Relaxed structures: R-3c Al2O3(01-12) on R-3c AlF3(01-12)

1 cell of Al2O3(01-12) on 1 of AlF3(01-12), with [2-1-10] along [2-1-10]; the film is strained by +1.0% and −2.3% in the plane and +0.7% along its normal. The learned potential PET-MAD placed the film on the substrate, for up to three pairs of terminations. DFT then relaxed up to 6 Å on each side of the interface, with the rest of the substrate held and the rest of the film rigid, and the same atoms of each slab alone.

The slab of R-3c AlF3(01-12) alone (12 Al and 36 F atoms), relaxed in r2SCAN+rVV10:
48
Lattice="4.7951 0 0 0 4.9969 0 0 0 34.56" pbc="T T F"
F 4.311 1.122 6.852
F 1.519 2.048 8.233
F 1.106 4.502 8.178
Al 0.034 0.986 8.434
Al 2.393 3.463 8.783
F 3.85 2.482 8.944
F 3.426 4.879 8.896
F 0.468 0.884 10.287
F 1.852 3.39 10.427
F 3.352 1.811 11.728
F 3.835 4.304 11.725
Al 0.007 0.793 12.047
Al 2.402 3.288 12.127
F 0.957 2.273 12.444
F 1.441 4.771 12.444
F 4.311 0.692 13.824
F 2.882 3.191 13.824
F 1.441 1.61 15.203
F 0.957 4.108 15.203
Al 0 0.593 15.552
Al 2.398 3.092 15.552
F 3.839 2.075 15.901
F 3.354 4.573 15.901
F 0.484 0.494 17.281
F 1.913 2.993 17.281
F 3.354 1.412 18.66
F 3.839 3.911 18.66
Al 0 0.395 19.009
Al 2.398 2.894 19.009
F 0.957 1.877 19.358
F 1.441 4.376 19.358
F 4.311 0.297 20.738
F 2.882 2.795 20.738
F 1.465 1.216 22.108
F 0.976 3.701 22.117
Al 0.021 0.195 22.431
Al 2.414 2.691 22.514
F 3.863 1.672 22.826
F 3.381 4.176 22.831
F 0.567 0.094 24.132
F 1.952 2.594 24.269
F 3.375 1.004 25.619
F 3.792 3.603 25.639
Al 0.031 0.018 25.778
Al 2.392 2.498 26.114
F 0.917 1.425 26.324
F 1.316 3.971 26.362
F 2.906 2.404 27.693

The strained slab of R-3c Al2O3(01-12) alone (20 Al and 30 O atoms), relaxed in r2SCAN+rVV10:
50
Lattice="4.7951 0 0 0 4.9969 0 0 0 30.24" pbc="T T F"
O 4.221 0.03 7.102
O 0.296 2.528 7.102
Al 3.592 1.676 7.505
Al 0.924 4.174 7.505
O 1.999 0.6 8.023
O 2.517 3.098 8.023
Al 1.071 2.002 8.8
Al 3.445 4.501 8.8
O 4.188 1.289 9.246
O 0.328 3.788 9.246
O 1.795 2.079 10.525
O 2.721 4.577 10.525
Al 3.454 1.337 10.914
Al 1.062 3.835 10.914
O 0.123 0.239 11.636
O 4.393 2.737 11.636
Al 1.06 1.641 12.339
Al 3.455 4.14 12.338
O 2.728 0.903 12.689
O 1.788 3.4 12.689
O 0.33 1.724 14.043
O 4.186 4.224 14.043
Al 3.458 0.986 14.394
Al 1.057 3.484 14.394
O 2.522 2.391 15.114
O 1.994 4.889 15.113
Al 1.058 1.297 15.833
Al 3.458 3.795 15.833
O 4.186 0.558 16.184
O 0.33 3.057 16.184
O 1.788 1.381 17.537
O 2.727 3.879 17.538
Al 3.454 0.641 17.889
Al 1.06 3.14 17.889
O 4.392 2.046 18.608
O 0.124 4.545 18.608
Al 1.061 0.951 19.325
Al 3.455 3.45 19.325
O 2.721 0.21 19.706
O 1.796 2.707 19.706
O 0.327 0.999 20.99
O 4.189 3.497 20.99
Al 3.443 0.285 21.435
Al 1.073 2.785 21.434
O 2.517 1.685 22.219
O 2 4.184 22.218
Al 0.923 0.61 22.73
Al 3.593 3.107 22.73
O 0.296 2.253 23.137
O 4.221 4.751 23.138
